Relaxed structures from a DFT study of a vacancy of Se in free-standing monolayer GaSe

They can include metastable forms and reference structures, such as a clean host or a free molecule. Learned potentials proposed many of the starting structures, and made any amorphous part.

A slab (Ga72Se71, charge -1, net moment 1 μB), relaxed in HSE06:
143
Lattice="22.6561 0 0 -11.328 19.6207 0 0 0 21" pbc="T T F"
Se -0.001 2.228 7.976
Se 18.842 2.157 8.149
Se -1.899 5.466 8.147
Se 3.809 2.158 8.157
Se 7.566 2.171 8.218
Se 11.327 2.173 8.223
Se 15.088 2.171 8.215
Se 1.899 5.461 8.152
Se 5.675 5.453 8.212
Se 9.444 5.457 8.235
Se 13.21 5.457 8.233
Se 16.98 5.454 8.208
Se -3.786 8.719 8.237
Se 0.001 8.72 8.205
Se 3.785 8.716 8.242
Se 15.097 8.736 8.248
Se -1.891 11.98 8.242
Se 1.892 11.979 8.242
Se -3.776 15.248 8.244
Se 0.001 15.243 8.243
Se 3.777 15.247 8.244
Se -5.654 18.517 8.219
Se -1.883 18.515 8.232
Se 1.884 18.515 8.232
Se 5.654 18.517 8.217
Se -9.456 18.572 8.247
Se 9.456 18.573 8.244
Se 7.558 8.735 8.251
Se 11.327 8.74 8.256
Se -5.675 11.998 8.262
Se 5.675 11.998 8.265
Se 9.445 12.016 8.271
Se 13.21 12.016 8.27
Se -7.567 15.285 8.266
Se 7.569 15.285 8.268
Se 11.328 15.295 8.264
Ga -1.865 3.24 9.257
Ga 1.858 3.237 9.268
Ga 5.653 3.258 9.347
Ga 17.001 3.259 9.342
Ga 0 6.514 9.323
Ga 3.785 0.01 9.378
Ga 18.871 0.011 9.374
Ga -0.001 0.167 9.377
Ga 9.44 3.266 9.376
Ga 13.214 3.266 9.374
Ga -3.761 6.513 9.356
Ga 3.759 6.51 9.36
Ga 7.547 6.541 9.383
Ga 11.327 6.549 9.391
Ga 15.107 6.542 9.38
Ga -5.661 9.811 9.402
Ga -1.881 9.79 9.381
Ga 1.881 9.79 9.382
Ga 5.66 9.81 9.405
Ga 9.439 9.831 9.41
Ga 13.216 9.831 9.409
Ga -7.556 13.11 9.418
Ga -3.772 13.073 9.402
Ga 0 13.062 9.394
Ga 3.772 13.073 9.403
Ga 7.556 13.11 9.421
Ga 11.328 13.126 9.421
Ga -1.888 16.338 9.391
Ga 1.889 16.338 9.391
Ga -9.452 16.415 9.421
Ga -5.661 16.357 9.398
Ga 5.661 16.357 9.398
Ga 9.454 16.417 9.421
Ga -3.779 19.61 9.375
Ga 0 19.613 9.38
Ga 3.779 19.611 9.373
Ga 1.744 2.931 11.748
Ga 20.907 2.943 11.738
Ga 3.772 -0.001 11.839
Ga 18.887 0.004 11.835
Ga 0.008 0.795 11.789
Ga 5.652 3.253 11.803
Ga 9.44 3.264 11.831
Ga 13.216 3.264 11.829
Ga 17.004 3.255 11.798
Ga 0 6.423 11.777
Ga 3.719 6.426 11.816
Ga 18.934 6.43 11.812
Ga 7.54 6.537 11.839
Ga 11.327 6.546 11.847
Ga 15.114 6.537 11.835
Ga -1.873 9.752 11.837
Ga 1.873 9.752 11.838
Ga -1.887 16.334 11.848
Ga 1.89 16.334 11.848
Ga -3.78 19.61 11.832
Ga 0.001 19.612 11.836
Ga 3.783 19.611 11.831
Ga -5.646 9.786 11.858
Ga 5.646 9.785 11.861
Ga 9.437 9.833 11.866
Ga 13.218 9.833 11.865
Ga 0.001 13.047 11.851
Ga -7.558 13.122 11.875
Ga -3.767 13.06 11.857
Ga 3.768 13.061 11.859
Ga 7.56 13.125 11.877
Ga 11.328 13.147 11.878
Ga -5.662 16.355 11.854
Ga 5.664 16.357 11.854
Ga -9.479 16.504 11.876
Ga 9.484 16.51 11.876
Se -1.834 5.234 12.876
Se 1.829 5.228 12.88
Se -9.534 18.726 12.923
Se 9.541 18.737 12.92
Se 3.791 2.175 12.96
Se 7.553 2.176 12.97
Se 11.328 2.175 12.984
Se 15.103 2.177 12.967
Se 18.865 2.18 12.955
Se 5.655 5.426 12.97
Se 9.436 5.447 12.986
Se 13.219 5.447 12.984
Se 16.999 5.428 12.966
Se -3.752 8.641 12.971
Se 0 8.616 12.963
Se 3.751 8.639 12.974
Se 7.55 8.715 13.005
Se 11.328 8.728 13.006
Se 15.105 8.715 13.002
Se -1.882 11.942 12.995
Se 1.883 11.942 12.997
Se -5.663 11.982 13.004
Se 5.664 11.983 13.006
Se 9.445 12.017 13.02
Se 13.212 12.017 13.018
Se -3.771 15.244 13.003
Se 0.001 15.236 12.996
Se 3.774 15.245 13.004
Se -7.576 15.321 13.002
Se 7.58 15.326 13.001
Se 11.329 15.333 13.024
Se -5.655 18.528 12.996
Se -1.885 18.521 12.987
Se 1.888 18.522 12.986
Se 5.659 18.531 12.994

A slab (Ga72Se71, charge -2), relaxed in HSE06:
143
Lattice="22.6561 0 0 -11.328 19.6207 0 0 0 21" pbc="T T F"
Se -0.091 2.127 7.999
Se 18.833 2.179 8.025
Se 9.414 18.49 8.022
Se -1.876 5.514 8.067
Se 16.987 5.461 8.133
Se -3.772 8.748 8.136
Se 15.095 8.722 8.146
Se -5.651 11.997 8.132
Se 13.213 11.981 8.145
Se -7.526 15.249 8.134
Se 11.335 15.25 8.132
Se -9.379 18.508 8.064
Se 5.664 18.531 8.132
Se 7.503 2.187 8.231
Se 11.303 2.187 8.196
Se 15.088 2.193 8.158
Se 9.401 5.439 8.214
Se 13.192 5.449 8.171
Se 0.016 8.722 8.182
Se 3.757 8.675 8.231
Se 7.522 8.692 8.214
Se 11.304 8.706 8.179
Se -1.869 12.004 8.157
Se 1.902 11.989 8.184
Se 5.658 11.966 8.195
Se 9.427 11.97 8.17
Se 7.555 15.24 8.157
Se -3.755 15.27 8.157
Se 0.018 15.271 8.171
Se 3.786 15.26 8.166
Se -5.655 18.543 8.181
Se -1.883 18.544 8.184
Se 1.893 18.541 8.166
Se 3.696 2.186 8.273
Se 1.853 5.378 8.276
Se 5.612 5.421 8.255
Ga 18.926 0.026 9.222
Ga 20.73 3.289 9.246
Ga 11.324 19.576 9.243
Ga 11.336 0.002 9.333
Ga 15.127 0.009 9.3
Ga 13.212 3.267 9.327
Ga 17.032 3.26 9.269
Ga -3.743 6.54 9.261
Ga 11.304 6.526 9.336
Ga 15.107 6.535 9.295
Ga -5.659 9.818 9.285
Ga -1.874 9.813 9.306
Ga 9.415 9.797 9.336
Ga 13.208 9.805 9.303
Ga -7.543 13.081 9.285
Ga -3.765 13.087 9.297
Ga 0.015 13.087 9.32
Ga 3.782 13.087 9.333
Ga 7.547 13.078 9.326
Ga 11.325 13.085 9.293
Ga -9.424 16.378 9.259
Ga -5.656 16.361 9.305
Ga -1.875 16.36 9.32
Ga 1.907 16.362 9.318
Ga 5.683 16.366 9.3
Ga 9.451 16.39 9.267
Ga 7.543 -0.002 9.355
Ga 5.584 3.24 9.433
Ga 9.402 3.255 9.366
Ga -0.028 6.523 9.366
Ga 3.71 6.488 9.435
Ga 7.498 6.509 9.38
Ga 1.883 9.804 9.356
Ga 5.632 9.785 9.366
Ga -7.582 19.605 9.364
Ga 1.678 3.148 9.45
Ga 19.025 0.083 11.685
Ga 0.299 0.213 11.714
Ga 17.138 3.275 11.728
Ga -1.546 3.42 11.718
Ga 15.114 6.533 11.749
Ga -3.755 6.569 11.719
Ga -5.66 9.825 11.739
Ga -7.537 13.075 11.738
Ga 11.327 13.091 11.748
Ga -9.405 16.352 11.716
Ga 9.517 16.474 11.726
Ga 3.776 0.026 11.832
Ga 11.362 0.004 11.79
Ga 15.175 0.024 11.755
Ga 0.87 2.674 11.758
Ga 9.409 3.249 11.822
Ga 13.255 3.268 11.782
Ga 0.025 6.529 11.834
Ga 7.485 6.502 11.836
Ga 11.309 6.525 11.792
Ga -1.873 9.823 11.763
Ga 1.889 9.818 11.813
Ga 5.631 9.796 11.822
Ga 9.417 9.802 11.792
Ga 13.211 9.807 11.759
Ga -3.762 13.089 11.754
Ga 0.021 13.096 11.777
Ga 3.797 13.109 11.789
Ga 7.57 13.116 11.781
Ga -5.647 16.358 11.762
Ga -1.865 16.362 11.777
Ga 1.928 16.374 11.775
Ga 5.721 16.4 11.754
Ga -3.771 19.618 11.812
Ga 5.505 3.202 11.891
Ga 3.638 6.441 11.892
Se 19.087 2.251 12.818
Se 9.605 18.673 12.818
Se 11.356 2.183 12.938
Se 15.192 2.206 12.888
Se -1.938 5.547 12.938
Se 13.226 5.455 12.922
Se 17.014 5.463 12.872
Se 11.326 8.719 12.926
Se 15.109 8.723 12.895
Se -3.789 8.754 12.888
Se -0.01 8.765 12.944
Se -5.655 11.995 12.9
Se -1.879 12.012 12.912
Se 1.907 12.026 12.94
Se 5.681 12.015 12.937
Se 9.449 11.996 12.921
Se 13.221 11.993 12.894
Se -7.53 15.231 12.887
Se -3.754 15.258 12.912
Se 0.033 15.281 12.923
Se 3.827 15.303 12.92
Se 7.618 15.324 12.887
Se 11.349 15.272 12.87
Se -9.382 18.435 12.936
Se -5.633 18.5 12.942
Se -1.85 18.53 12.94
Se 1.949 18.554 12.92
Se 5.776 18.595 12.861
Se 3.615 2.143 12.952
Se 7.53 2.163 12.971
Se 1.779 5.336 12.955
Se 5.614 5.422 13.001
Se 9.427 5.443 12.958
Se 3.752 8.714 12.973
Se 7.539 8.713 12.958

A slab (Ga72Se71, charge +2), relaxed in rev-vdW-DF2:
143
Lattice="22.7553 0 0 -11.3777 19.7067 0 0 0 21" pbc="T T F"
Se 0.001 2.19 8.044
Se 3.836 2.18 8.068
Se 7.599 2.189 8.112
Se 11.377 2.19 8.124
Se 15.156 2.189 8.111
Se 18.92 2.18 8.071
Se -1.91 5.516 8.071
Se 1.91 5.517 8.07
Se 5.704 5.483 8.112
Se 9.487 5.476 8.12
Se 13.268 5.476 8.12
Se 17.051 5.483 8.111
Se -3.799 8.771 8.111
Se 0 8.777 8.107
Se 3.799 8.771 8.111
Se 7.589 8.762 8.121
Se 11.377 8.758 8.12
Se 15.165 8.762 8.12
Se -5.69 12.042 8.124
Se -1.897 12.047 8.12
Se 1.897 12.047 8.121
Se 5.689 12.042 8.124
Se 9.48 12.037 8.12
Se 13.275 12.037 8.12
Se -7.577 15.315 8.11
Se -3.79 15.324 8.121
Se 0 15.327 8.12
Se 3.789 15.324 8.12
Se 7.578 15.315 8.112
Se 11.378 15.309 8.111
Se -9.452 18.579 8.071
Se -5.673 18.602 8.106
Se -1.893 18.61 8.12
Se 1.892 18.61 8.121
Se 5.673 18.602 8.106
Se 9.452 18.579 8.071
Ga 1.925 3.301 9.112
Ga 20.833 3.3 9.113
Ga 11.377 19.676 9.114
Ga 7.6 -0.001 9.297
Ga 11.377 0 9.306
Ga 15.155 0 9.297
Ga 5.728 3.298 9.28
Ga 9.492 3.293 9.305
Ga 13.264 3.292 9.304
Ga 17.026 3.299 9.28
Ga 0 6.597 9.255
Ga 3.825 6.597 9.28
Ga 7.607 6.581 9.302
Ga 11.377 6.576 9.307
Ga 15.148 6.581 9.301
Ga 18.929 6.596 9.28
Ga 9.488 9.85 9.307
Ga 13.268 9.849 9.307
Ga -1.904 9.866 9.298
Ga 1.904 9.866 9.298
Ga 5.701 9.858 9.305
Ga 17.054 9.858 9.304
Ga -3.793 13.137 9.306
Ga 0 13.142 9.305
Ga 3.793 13.137 9.306
Ga 7.587 13.124 9.304
Ga 11.377 13.112 9.301
Ga 15.168 13.125 9.304
Ga -5.682 16.409 9.297
Ga -1.893 16.42 9.305
Ga 1.892 16.42 9.305
Ga 5.681 16.409 9.297
Ga 9.475 16.38 9.28
Ga 13.282 16.379 9.279
Ga -7.561 19.693 9.254
Ga 7.561 19.692 9.255
Ga 2.251 3.488 11.557
Ga 20.508 3.487 11.558
Ga 11.377 19.3 11.558
Ga 5.75 3.312 11.746
Ga 17.003 3.313 11.746
Ga 0 6.588 11.71
Ga 3.848 6.609 11.746
Ga 18.906 6.609 11.745
Ga 9.475 16.353 11.745
Ga 13.281 16.352 11.745
Ga -7.568 19.697 11.71
Ga 7.568 19.696 11.71
Ga 7.593 -0.002 11.756
Ga 11.377 0 11.765
Ga 15.162 -0.001 11.756
Ga 9.491 3.294 11.765
Ga 13.263 3.293 11.765
Ga 7.611 6.583 11.762
Ga 11.377 6.576 11.767
Ga 15.144 6.584 11.761
Ga 9.488 9.85 11.767
Ga 13.268 9.849 11.767
Ga -1.9 9.861 11.757
Ga 1.9 9.861 11.757
Ga 5.702 9.858 11.765
Ga 17.053 9.857 11.765
Ga -3.793 13.137 11.765
Ga -0.001 13.141 11.764
Ga 3.793 13.138 11.765
Ga 7.588 13.123 11.765
Ga 11.377 13.107 11.762
Ga 15.167 13.124 11.764
Ga -5.685 16.415 11.756
Ga -1.894 16.421 11.764
Ga 1.894 16.42 11.764
Ga 5.683 16.415 11.756
Se 3.769 2.188 12.918
Se 11.377 2.19 12.95
Se 18.985 2.188 12.916
Se -1.885 5.455 12.917
Se 1.884 5.455 12.917
Se 5.697 5.479 12.943
Se 17.057 5.479 12.943
Se 0 8.737 12.929
Se -5.69 12.042 12.95
Se -1.896 12.038 12.947
Se 1.895 12.038 12.947
Se -3.797 15.33 12.946
Se 0 15.327 12.95
Se 3.796 15.331 12.947
Se 11.378 15.317 12.943
Se -9.492 18.631 12.916
Se -5.708 18.622 12.928
Se -1.901 18.614 12.947
Se 1.901 18.614 12.946
Se 5.707 18.622 12.928
Se 9.491 18.631 12.917
Se 7.584 2.187 12.951
Se 15.171 2.187 12.952
Se 9.484 5.475 12.953
Se 13.271 5.475 12.952
Se -3.791 8.759 12.951
Se 3.79 8.759 12.952
Se 7.588 8.76 12.952
Se 11.378 8.758 12.956
Se 15.167 8.76 12.952
Se 5.689 12.043 12.95
Se 9.481 12.039 12.953
Se 13.274 12.039 12.952
Se -7.584 15.328 12.952
Se 7.584 15.329 12.951

A slab (Ga72Se71, charge +1, net moment 1 μB), relaxed in rev-vdW-DF2:
143
Lattice="22.7553 0 0 -11.3777 19.7067 0 0 0 21" pbc="T T F"
Se 0 2.19 7.968
Se 3.823 2.175 8.154
Se 7.592 2.189 8.195
Se 11.377 2.191 8.209
Se 15.163 2.189 8.195
Se 18.933 2.176 8.154
Se -1.9 5.508 8.154
Se 1.899 5.508 8.153
Se 5.7 5.48 8.184
Se 9.485 5.475 8.207
Se 13.27 5.475 8.207
Se 17.055 5.48 8.184
Se -3.796 8.765 8.195
Se 0 8.781 8.17
Se 3.796 8.765 8.195
Se 7.588 8.761 8.208
Se 11.377 8.759 8.211
Se 15.167 8.761 8.207
Se -5.691 12.042 8.209
Se -1.898 12.047 8.2
Se 1.898 12.047 8.201
Se 5.69 12.042 8.21
Se 9.48 12.04 8.208
Se 13.274 12.04 8.207
Se -7.582 15.322 8.195
Se -3.79 15.324 8.2
Se 0 15.327 8.202
Se 3.79 15.324 8.201
Se 7.582 15.322 8.195
Se 11.377 15.316 8.184
Se -9.454 18.593 8.155
Se -5.669 18.6 8.169
Se -1.892 18.611 8.2
Se 1.892 18.611 8.201
Se 5.67 18.601 8.169
Se 9.455 18.593 8.155
Ga 0 0.038 9.18
Ga -1.863 3.266 9.176
Ga 1.865 3.266 9.178
Ga 0 6.604 9.338
Ga -7.554 19.689 9.339
Ga 7.555 19.69 9.339
Ga 11.378 0 9.386
Ga 5.705 3.296 9.359
Ga 9.484 3.287 9.388
Ga 13.271 3.287 9.387
Ga 17.049 3.296 9.359
Ga 3.81 6.577 9.359
Ga 7.594 6.574 9.383
Ga 11.377 6.571 9.392
Ga 15.161 6.574 9.382
Ga 18.944 6.578 9.359
Ga -1.897 9.86 9.374
Ga 1.897 9.86 9.374
Ga 5.692 9.854 9.388
Ga 9.483 9.853 9.392
Ga 13.272 9.853 9.392
Ga 17.062 9.854 9.387
Ga -3.792 13.138 9.385
Ga 0 13.14 9.383
Ga 3.792 13.138 9.386
Ga 7.586 13.135 9.388
Ga 11.377 13.128 9.383
Ga 15.169 13.134 9.388
Ga -5.683 16.418 9.374
Ga -1.895 16.421 9.383
Ga 1.895 16.421 9.383
Ga 5.683 16.418 9.374
Ga 9.483 16.403 9.36
Ga 13.272 16.402 9.36
Ga -3.786 19.703 9.374
Ga 3.787 19.704 9.373
Ga 0.003 0.07 11.669
Ga 1.837 3.246 11.667
Ga -1.854 3.26 11.664
Ga 7.58 0 11.833
Ga 11.378 0 11.844
Ga 15.175 0 11.833
Ga 5.675 3.297 11.817
Ga 9.473 3.286 11.847
Ga 13.281 3.287 11.847
Ga 17.079 3.298 11.817
Ga 3.796 6.549 11.817
Ga 0 6.578 11.792
Ga 7.588 6.57 11.843
Ga 15.166 6.571 11.842
Ga 18.957 6.551 11.817
Ga -1.893 9.848 11.833
Ga 1.894 9.849 11.833
Ga 5.686 9.845 11.848
Ga 17.068 9.846 11.847
Ga -7.591 13.144 11.847
Ga -3.793 13.137 11.843
Ga 0 13.137 11.841
Ga 3.793 13.137 11.844
Ga 7.591 13.144 11.848
Ga 11.377 13.135 11.843
Ga -5.691 16.427 11.833
Ga -1.897 16.423 11.841
Ga 1.897 16.423 11.842
Ga 5.691 16.427 11.833
Ga 9.5 16.43 11.818
Ga 13.256 16.429 11.818
Ga -7.575 19.701 11.793
Ga 7.577 19.701 11.792
Ga 11.377 6.569 11.85
Ga 9.482 9.853 11.851
Ga 13.273 9.853 11.85
Se 3.691 2.197 12.932
Se 19.063 2.197 12.935
Se -1.853 5.383 12.935
Se 1.851 5.379 12.931
Se -9.538 18.696 12.934
Se 9.54 18.699 12.933
Se 7.552 2.189 13.014
Se 11.378 2.191 13.024
Se 15.202 2.189 13.014
Se 5.674 5.465 13.014
Se 9.476 5.473 13.028
Se 13.279 5.473 13.028
Se 17.08 5.466 13.014
Se -3.776 8.73 13.014
Se 0 8.734 13.01
Se 3.775 8.729 13.014
Se 7.581 8.754 13.029
Se 11.378 8.759 13.031
Se 15.174 8.755 13.028
Se -5.69 12.042 13.024
Se -1.896 12.033 13.019
Se 1.896 12.034 13.02
Se 5.69 12.042 13.024
Se 9.483 12.048 13.029
Se 13.272 12.049 13.028
Se -3.8 15.332 13.019
Se 0 15.327 13.022
Se 3.8 15.332 13.02
Se 11.378 15.345 13.014
Se -7.601 15.356 13.014
Se 7.602 15.357 13.014
Se -5.709 18.623 13.01
Se -1.904 18.616 13.019
Se 1.904 18.616 13.02
Se 5.71 18.624 13.01

A slab (Ga72Se71), relaxed in rev-vdW-DF2:
143
Lattice="22.7553 0 0 -11.3777 19.7067 0 0 0 21" pbc="T T F"
Se 0.001 2.188 7.926
Se 3.799 2.179 8.182
Se 7.584 2.189 8.242
Se 15.172 2.19 8.242
Se 18.956 2.179 8.184
Se -1.891 5.485 8.182
Se 1.891 5.482 8.182
Se 5.693 5.476 8.221
Se 17.061 5.477 8.222
Se -3.792 8.758 8.241
Se 0.001 8.778 8.203
Se 3.792 8.757 8.242
Se -1.897 12.047 8.244
Se 1.899 12.047 8.244
Se -7.585 15.329 8.242
Se -3.789 15.324 8.244
Se 0.001 15.327 8.249
Se 3.791 15.324 8.244
Se 7.587 15.33 8.243
Se 11.378 15.323 8.222
Se -9.469 18.612 8.183
Se -5.671 18.602 8.204
Se -1.891 18.611 8.244
Se 1.893 18.612 8.244
Se 5.673 18.602 8.205
Se 9.471 18.613 8.184
Se 11.378 2.192 8.258
Se 9.482 5.474 8.257
Se 13.273 5.474 8.257
Se 7.586 8.759 8.258
Se 11.378 8.759 8.264
Se 15.17 8.76 8.257
Se -5.691 12.042 8.258
Se 5.692 12.042 8.259
Se 9.481 12.043 8.258
Se 13.274 12.043 8.257
Ga 0.002 0.087 9.264
Ga -1.819 3.24 9.252
Ga 1.822 3.239 9.261
Ga 5.668 3.283 9.391
Ga 9.475 3.282 9.432
Ga 13.28 3.282 9.432
Ga 17.086 3.285 9.392
Ga -3.782 6.552 9.392
Ga 0.001 6.584 9.369
Ga 3.781 6.55 9.392
Ga 7.578 6.565 9.426
Ga 11.377 6.567 9.439
Ga 15.176 6.566 9.426
Ga -5.683 9.85 9.432
Ga 5.683 9.849 9.433
Ga -1.888 9.852 9.412
Ga 1.89 9.853 9.412
Ga 9.48 9.855 9.44
Ga 13.275 9.855 9.439
Ga -7.586 13.146 9.432
Ga -3.79 13.139 9.429
Ga 0.001 13.137 9.426
Ga 3.791 13.139 9.429
Ga 7.586 13.146 9.433
Ga 11.378 13.146 9.427
Ga -9.491 16.441 9.392
Ga -5.685 16.429 9.412
Ga -1.896 16.422 9.425
Ga 1.898 16.422 9.426
Ga 5.686 16.429 9.413
Ga 9.492 16.442 9.393
Ga -7.571 19.698 9.371
Ga -3.796 19.701 9.412
Ga 0.001 19.705 9.429
Ga 3.797 19.701 9.413
Ga 7.572 19.698 9.371
Ga 0.006 0.375 11.743
Ga -1.598 3.112 11.734
Ga 1.575 3.09 11.739
Ga 3.781 0.007 11.825
Ga 18.978 0.007 11.826
Ga 5.605 3.282 11.848
Ga 17.146 3.284 11.849
Ga -3.752 6.5 11.848
Ga 3.747 6.495 11.849
Ga 0.001 6.552 11.823
Ga -9.521 16.496 11.849
Ga 7.567 -0.001 11.871
Ga 11.378 0 11.886
Ga 15.19 0 11.872
Ga 9.457 3.28 11.891
Ga 13.297 3.281 11.891
Ga 7.567 6.559 11.885
Ga 11.377 6.565 11.897
Ga 15.186 6.56 11.885
Ga -5.674 9.836 11.891
Ga -1.885 9.836 11.871
Ga 1.887 9.836 11.871
Ga 5.673 9.834 11.892
Ga 9.477 9.856 11.898
Ga 13.278 9.857 11.897
Ga -3.792 13.138 11.886
Ga 0.001 13.132 11.884
Ga 3.793 13.138 11.886
Ga -7.593 13.161 11.891
Ga 7.594 13.161 11.892
Ga 11.378 13.159 11.886
Ga -5.697 16.439 11.871
Ga -1.9 16.425 11.884
Ga 1.902 16.425 11.884
Ga 5.699 16.44 11.872
Ga 9.523 16.499 11.85
Se 3.625 2.2 12.949
Se -1.824 5.326 12.95
Se 1.819 5.316 12.946
Se 9.579 18.757 12.949
Se 7.522 2.191 13.039
Se 15.232 2.191 13.04
Se 19.127 2.202 12.951
Se 5.654 5.454 13.047
Se 17.099 5.456 13.048
Se -3.763 8.704 13.039
Se 0 8.721 13.045
Se 3.761 8.701 13.039
Se -7.617 15.382 13.039
Se 7.619 15.383 13.04
Se 11.378 15.368 13.048
Se -5.718 18.629 13.046
Se 5.721 18.63 13.047
Se -9.573 18.752 12.951
Se 11.377 2.191 13.061
Se 9.468 5.47 13.068
Se 13.286 5.471 13.068
Se 7.575 8.749 13.069
Se 11.378 8.759 13.074
Se 15.18 8.751 13.068
Se -5.69 12.043 13.061
Se -1.896 12.028 13.057
Se 1.897 12.028 13.057
Se 5.69 12.042 13.062
Se 9.485 12.056 13.069
Se 13.271 12.057 13.068
Se -3.804 15.334 13.057
Se 0.001 15.327 13.06
Se 3.806 15.334 13.058
Se -1.907 18.619 13.057
Se 1.909 18.619 13.057

A slab (Ga72Se71, charge -1, net moment 1 μB), relaxed in rev-vdW-DF2:
143
Lattice="22.7553 0 0 -11.3777 19.7067 0 0 0 21" pbc="T T F"
Se -0.036 2.169 7.95
Se 18.941 2.188 8.125
Se -1.892 5.514 8.136
Se -9.445 18.596 8.136
Se 9.469 18.594 8.125
Se 3.751 2.18 8.217
Se 7.557 2.19 8.24
Se 11.364 2.195 8.238
Se 15.165 2.198 8.214
Se 1.866 5.443 8.218
Se 5.66 5.457 8.234
Se 9.458 5.466 8.244
Se 13.259 5.472 8.225
Se 17.059 5.481 8.187
Se 3.779 8.734 8.241
Se 7.567 8.742 8.244
Se 11.362 8.75 8.231
Se -3.793 8.773 8.197
Se 0.005 8.774 8.196
Se 15.162 8.759 8.211
Se -5.684 12.046 8.202
Se 1.906 12.048 8.221
Se 5.686 12.029 8.239
Se 9.472 12.031 8.225
Se 13.27 12.036 8.211
Se -1.887 12.053 8.211
Se -7.572 15.32 8.196
Se -3.779 15.33 8.21
Se 0.012 15.334 8.22
Se 3.801 15.328 8.217
Se 7.589 15.319 8.214
Se 11.38 15.317 8.187
Se -5.673 18.609 8.195
Se -1.887 18.617 8.22
Se 1.902 18.618 8.217
Se 5.685 18.61 8.178
Ga 0.007 0.046 9.273
Ga 18.98 0.01 9.324
Ga -1.854 3.269 9.273
Ga -3.776 6.562 9.35
Ga -9.478 16.44 9.349
Ga 11.384 -0.001 9.404
Ga 15.189 0.003 9.382
Ga 1.755 3.203 9.378
Ga 5.626 3.263 9.415
Ga 9.454 3.273 9.419
Ga 13.275 3.281 9.405
Ga 17.098 3.281 9.358
Ga 3.742 6.525 9.416
Ga 7.546 6.546 9.419
Ga -0.014 6.572 9.381
Ga 11.361 6.559 9.41
Ga 15.173 6.564 9.384
Ga 5.665 9.835 9.42
Ga 9.464 9.844 9.41
Ga 13.267 9.85 9.394
Ga -5.686 9.855 9.38
Ga -1.887 9.854 9.379
Ga 1.887 9.853 9.399
Ga -7.582 13.139 9.379
Ga -3.788 13.141 9.385
Ga 0.009 13.142 9.395
Ga 3.795 13.144 9.404
Ga 7.582 13.141 9.405
Ga 11.374 13.143 9.384
Ga -5.684 16.43 9.379
Ga -1.888 16.428 9.394
Ga 1.91 16.43 9.396
Ga 5.7 16.437 9.383
Ga 9.495 16.452 9.358
Ga -7.589 19.693 9.38
Ga -3.797 19.699 9.398
Ga 15.224 0.014 11.841
Ga 19.056 0.054 11.781
Ga 0.21 0.321 11.766
Ga 1.243 2.906 11.809
Ga -1.515 3.306 11.766
Ga 17.189 3.29 11.817
Ga -3.771 6.561 11.808
Ga -0.003 6.569 11.844
Ga 15.179 6.56 11.842
Ga -5.684 9.856 11.837
Ga -1.886 9.852 11.838
Ga -7.581 13.141 11.836
Ga -3.786 13.141 11.842
Ga 11.374 13.151 11.841
Ga -9.477 16.445 11.807
Ga -5.684 16.431 11.838
Ga 5.728 16.462 11.841
Ga 9.547 16.527 11.817
Ga -7.586 19.704 11.843
Ga 11.398 0.002 11.861
Ga 5.538 3.245 11.873
Ga 9.441 3.269 11.878
Ga 13.303 3.281 11.863
Ga 3.683 6.456 11.873
Ga 7.53 6.537 11.877
Ga 11.361 6.556 11.868
Ga 5.656 9.825 11.878
Ga 9.462 9.845 11.868
Ga 1.891 9.853 11.857
Ga 13.269 9.851 11.852
Ga 0.013 13.144 11.853
Ga 3.805 13.154 11.862
Ga 7.596 13.165 11.863
Ga -1.884 16.43 11.853
Ga 1.923 16.437 11.855
Ga -3.795 19.702 11.856
Se 19.176 2.245 12.91
Se 9.636 18.771 12.91
Se 3.574 2.176 12.955
Se 7.516 2.18 13.029
Se 11.383 2.192 13.035
Se 15.249 2.206 13.003
Se 1.774 5.29 12.955
Se -1.899 5.487 12.994
Se 9.456 5.465 13.047
Se 13.279 5.475 13.033
Se 17.09 5.476 12.999
Se 3.75 8.702 13.029
Se 7.565 8.741 13.047
Se -3.79 8.758 13
Se -0.001 8.767 13.029
Se 11.371 8.755 13.036
Se 15.174 8.756 13.017
Se -5.685 12.045 13.018
Se -1.89 12.048 13.019
Se 5.694 12.046 13.035
Se 9.485 12.047 13.033
Se 13.274 12.048 13.017
Se 1.908 12.053 13.034
Se -7.584 15.33 13
Se -3.785 15.33 13.018
Se 0.019 15.339 13.027
Se 11.391 15.348 12.999
Se 3.829 15.355 13.026
Se 7.639 15.388 13.003
Se -9.471 18.604 12.993
Se -5.682 18.607 13.028
Se -1.881 18.617 13.033
Se 1.938 18.63 13.026
Se 5.773 18.66 12.995
Se 5.628 5.439 13.05
